Relaxed structures from a DFT study of interstitial H in amorphous In-Ga oxide (In:Ga = 1:2)

They can include metastable forms and reference structures, such as a clean host or a free molecule. Learned potentials proposed many of the starting structures, and made any amorphous part.

A periodic cell (Ga48HIn24O108, charge -1), relaxed in r2SCAN:
181
Lattice="13.0655 0 0 0 13.0655 0 0 0 13.0655" pbc="T T T"
O 11.916 0.231 0.038
O 4.283 7.67 0.09
O 7.342 8.937 0.248
Ga 1.778 9.906 0.242
O 7.477 4.182 0.515
Ga 7.549 2.344 0.564
O 12.182 8.047 0.591
O 3.912 2.655 0.714
O 9.347 2.044 0.913
O 1.346 0.888 0.994
O 11.707 5.249 1.074
O 2.951 5.653 1.131
Ga 0.59 5.156 1.243
O 1.808 8.386 1.302
O 11.196 10.918 1.289
In 3.401 0.537 1.431
O 6.553 6.605 1.363
O 0.997 11.179 1.424
O 7.925 12.228 1.368
Ga 12.539 12.243 1.507
O 11.801 2.433 1.823
Ga 3.221 3.95 1.801
Ga 3.317 7.381 1.772
O 1.4 3.687 1.949
Ga 7.581 5.262 2.031
O 5.622 9.56 2.039
Ga 9.464 11.314 2.035
Ga 7.23 8.545 2.09
H 1.687 11.332 2.13
O 6.708 1.868 2.195
O 5.111 12.564 2.215
Ga 13.054 8.069 2.277
Ga 10.337 1.561 2.446
O 8.857 9.677 2.517
Ga 6.816 0.036 2.61
O 0.637 6.374 2.647
In 0.619 1.967 2.777
O 9.26 5.155 2.781
Ga 10.978 5.722 2.768
O 10.132 12.812 2.907
O 11.206 7.55 3.028
Ga 4.77 10.87 2.98
O 2.958 11.04 2.977
O 12.862 13.029 3.113
O 2.688 1.209 3.312
O 4.159 7.293 3.319
O 4.183 3.736 3.387
O 7.968 7.508 3.436
Ga 5.895 2.96 3.502
O 6.89 4.469 3.585
O 0.447 9.26 3.619
Ga 9.647 8.371 3.778
O 11.85 4.693 4.015
O 10.041 2.075 4.209
O 7.643 12.648 4.152
Ga 2.102 10.056 4.292
In 0.567 5.722 4.641
O 12.754 2.04 4.743
In 8.332 5.618 4.738
O 5.403 10.998 4.708
O 5.54 1.709 4.83
O 1.659 3.993 4.83
Ga 0.016 0.113 4.946
O 10.303 9.768 4.878
In 9.604 0.171 4.969
In 12.258 10.181 5.021
In 3.452 0.788 5.144
Ga 11.202 3.322 5.089
Ga 3.441 4.002 5.115
Ga 3.935 6.985 5.062
O 0.918 11.365 5.197
O 9.704 7.093 5.314
O 2.116 6.999 5.382
Ga 7.047 11.452 5.485
O 9.597 4.264 5.823
O 11.58 12.464 5.843
O 4.457 5.327 5.875
O 7.489 9.607 5.883
O 1.431 0.637 6.073
O 4.889 8.162 6.089
O 7.031 6.324 6.207
In 4.086 10.091 6.172
O 3.316 2.593 6.346
O 12.58 6.395 6.292
O 8.901 11.821 6.298
Ga 6.502 1.637 6.418
O 8.404 1.534 6.531
In 0.968 2.697 6.522
Ga 6.657 8.088 6.526
O 3.72 12.369 6.599
Ga 10.774 6.737 6.715
O 12.873 9.23 6.749
O 12.041 3.473 6.829
O 6.852 3.574 6.829
In 9.326 9.817 6.805
O 6.548 12.697 6.827
Ga 8.698 3.326 7.08
In 1.422 7.899 7.105
Ga 5.902 5.15 7.152
In 1.763 11.796 7.199
O 1.453 4.595 7.596
O 2.424 9.755 7.622
O 10.338 8.233 7.763
Ga 11.584 12.35 7.77
O 5.429 1.472 7.918
Ga 12.803 5.271 7.934
O 5.105 10.636 8.008
Ga 5.041 12.562 7.994
In 8.452 12.993 8.044
Ga 3.921 2.443 8.161
O 10.952 5.613 8.168
Ga 11.852 9.182 8.241
O 10.747 10.728 8.187
O 10.513 0.648 8.288
O 7.058 8.321 8.306
O 3.104 7.194 8.372
O 0.185 12.042 8.422
O 0.375 1.922 8.539
O 4.253 4.237 8.54
In 11.502 2.536 8.717
O 9.516 3.263 8.745
Ga 2.735 5.416 8.654
O 0.294 6.995 8.688
O 3.004 1.005 8.803
O 6.427 5.707 8.857
O 8.173 11.149 8.993
In 3.161 9.058 9.549
In 6.485 10.029 9.498
O 7.732 1.105 9.634
Ga 7.572 7.108 9.616
O 12.414 4.312 9.747
Ga 1.544 1.327 9.786
O 12.689 9.341 9.822
O 5.342 12.633 9.869
Ga 10.84 5.579 10.028
O 9.088 6.199 10.1
O 2.439 10.998 10.108
Ga 8.804 2.452 10.254
In 5.683 4.46 10.32
O 2.096 5.199 10.344
In 9.682 10.623 10.325
Ga 0.28 7.69 10.399
In 0.35 11.279 10.441
O 8.123 8.873 10.545
Ga 6.156 1.073 10.581
O 11.362 11.89 10.6
O 4.974 2.482 10.694
O 4.886 9.408 10.69
O 0.867 0.191 11.043
O 7.579 3.599 10.957
O 2.077 2.621 11.103
Ga 0.738 4.102 11.101
O 11.843 6.842 11.076
O 1.947 8.031 11.114
O 10.292 1.823 11.186
In 3.991 11.752 11.279
O 6.833 6.555 11.421
Ga 10.628 0.06 11.729
O 10.466 4.677 11.779
O 9.064 12.133 11.832
In 8.456 5.262 11.944
Ga 3.661 2.238 11.986
O 4.585 5.177 11.951
In 2.737 6.285 12.044
O 10.238 9.448 11.982
O 12.836 2.825 12.132
O 6.074 11.349 12.094
Ga 8.699 8.41 12.243
O 0.253 10.207 12.281
O 3.757 0.433 12.392
O 6.926 1.083 12.379
Ga 0.448 1.174 12.528
O 0.822 5.411 12.517
Ga 7.456 12.344 12.658
Ga 5.657 6.417 12.849
Ga 11.27 6.557 12.826
In 5.325 9.564 12.92
In 11.007 3.105 13.031
O 9.434 6.892 13.014
Ga 11.699 9.711 13.007
O 3.429 10.574 12.971

A periodic cell (Ga48HIn24O108, charge -1), relaxed in HSE06:
181
Lattice="13.0655 0 0 0 13.0655 0 0 0 13.0655" pbc="T T T"
O 11.924 0.224 0.024
O 4.302 7.691 0.091
O 7.342 8.929 0.246
Ga 1.777 9.901 0.235
O 7.502 4.168 0.504
Ga 7.554 2.334 0.58
O 12.178 8.065 0.593
O 3.885 2.649 0.708
O 9.345 2.043 0.937
O 1.342 0.874 0.98
O 11.693 5.268 1.067
O 3.021 5.65 1.122
Ga 0.549 5.124 1.252
O 1.808 8.37 1.281
O 11.198 10.941 1.278
In 3.403 0.549 1.437
O 6.556 6.591 1.359
O 1.002 11.159 1.437
O 7.92 12.237 1.381
Ga 12.561 12.246 1.489
O 11.8 2.435 1.802
Ga 3.223 3.952 1.801
Ga 3.331 7.381 1.757
O 1.405 3.689 1.963
Ga 7.578 5.248 2.016
O 5.652 9.589 2.043
Ga 9.472 11.329 2.034
Ga 7.249 8.571 2.092
H 1.696 11.3 2.136
O 6.695 1.866 2.201
O 5.097 12.572 2.249
Ga 0.022 8.056 2.256
Ga 10.352 1.559 2.453
O 8.877 9.69 2.513
Ga 6.809 0.036 2.623
O 0.642 6.356 2.64
In 0.616 1.957 2.752
O 9.251 5.192 2.78
Ga 10.974 5.734 2.766
O 10.114 12.82 2.922
O 11.218 7.556 3.018
Ga 4.777 10.867 3
O 2.965 10.997 2.977
O 12.845 13.041 3.096
O 2.685 1.191 3.31
O 4.107 7.361 3.337
O 4.181 3.735 3.39
O 7.975 7.539 3.44
Ga 5.894 2.963 3.511
O 6.903 4.462 3.577
O 0.486 9.213 3.627
Ga 9.662 8.371 3.763
O 11.85 4.71 4.008
O 10.06 2.072 4.213
O 7.631 12.654 4.168
Ga 2.12 10.046 4.306
In 0.568 5.741 4.643
O 12.775 2.056 4.712
In 8.337 5.634 4.726
O 5.41 10.982 4.727
O 5.534 1.724 4.843
Ga 13.059 0.123 4.93
O 1.663 4.03 4.854
O 10.339 9.768 4.859
In 9.594 0.18 4.973
In 12.295 10.113 5.009
In 3.434 0.798 5.15
Ga 11.203 3.334 5.071
Ga 3.443 4.015 5.118
Ga 3.933 7.002 5.073
O 0.885 11.36 5.173
O 9.722 7.087 5.299
O 2.119 7 5.418
Ga 7.042 11.461 5.505
O 9.583 4.264 5.808
O 4.471 5.335 5.87
O 7.506 9.618 5.917
O 11.565 12.518 5.851
O 1.416 0.631 6.053
O 4.899 8.169 6.096
O 7.044 6.335 6.201
In 4.088 10.091 6.191
O 3.3 2.597 6.332
O 12.578 6.383 6.29
O 8.9 11.832 6.303
Ga 6.5 1.639 6.425
O 8.4 1.536 6.536
In 0.958 2.7 6.5
Ga 6.665 8.096 6.532
O 3.701 12.386 6.604
Ga 10.781 6.735 6.71
O 12.032 3.46 6.802
O 6.855 3.578 6.839
O 12.9 9.222 6.759
In 9.368 9.834 6.761
O 6.551 12.712 6.839
Ga 8.698 3.327 7.071
Ga 5.923 5.162 7.143
In 1.456 7.911 7.135
In 1.742 11.774 7.154
O 1.444 4.58 7.616
O 10.358 8.251 7.724
O 2.435 9.762 7.665
Ga 11.585 12.359 7.762
O 5.411 1.479 7.909
Ga 12.811 5.283 7.937
O 5.127 10.659 7.988
Ga 5.035 12.574 7.995
Ga 3.904 2.448 8.142
In 8.456 12.996 8.052
O 10.966 5.62 8.171
Ga 11.856 9.202 8.236
O 10.747 10.734 8.168
O 10.513 0.643 8.312
O 7.032 8.299 8.319
O 3.101 7.191 8.411
O 0.187 12.015 8.403
O 0.359 1.913 8.509
O 4.23 4.228 8.552
In 11.499 2.542 8.673
O 9.52 3.25 8.734
Ga 2.72 5.411 8.674
O 0.319 6.984 8.688
O 2.992 1.032 8.808
O 6.415 5.697 8.861
O 8.16 11.183 9.033
In 6.489 10.018 9.465
O 7.719 1.117 9.626
Ga 7.569 7.095 9.621
In 3.152 9.052 9.594
O 12.409 4.295 9.743
Ga 1.52 1.331 9.766
O 12.692 9.325 9.818
O 5.315 12.651 9.876
Ga 10.84 5.557 10.035
O 9.093 6.195 10.087
Ga 8.799 2.455 10.248
O 2.427 10.97 10.172
In 5.666 4.435 10.3
In 9.656 10.621 10.345
O 2.092 5.173 10.363
Ga 0.278 7.676 10.395
In 0.344 11.272 10.435
O 8.133 8.888 10.531
Ga 6.154 1.073 10.586
O 11.348 11.861 10.604
O 4.973 2.478 10.727
O 4.896 9.444 10.679
O 7.569 3.615 10.923
O 0.833 0.194 11.014
O 2.05 2.592 11.118
Ga 0.724 4.092 11.111
O 11.861 6.805 11.087
O 1.942 7.996 11.122
O 10.251 1.799 11.213
In 3.997 11.742 11.29
O 6.88 6.605 11.439
Ga 10.627 0.042 11.727
O 10.438 4.634 11.76
O 4.614 5.231 11.906
In 8.454 5.253 11.926
O 9.067 12.118 11.861
Ga 3.64 2.209 11.985
O 10.231 9.435 11.985
O 12.82 2.818 12.135
In 2.74 6.26 12.051
O 6.058 11.371 12.133
Ga 8.683 8.394 12.226
O 0.247 10.218 12.286
O 3.741 0.415 12.409
O 6.941 1.086 12.38
Ga 0.45 1.172 12.51
O 0.849 5.377 12.543
Ga 7.457 12.35 12.671
Ga 5.674 6.448 12.835
Ga 11.268 6.586 12.834
In 5.333 9.581 12.935
In 10.982 3.07 13.006
O 9.437 6.883 12.986
Ga 11.689 9.725 13.004
O 3.43 10.554 12.967
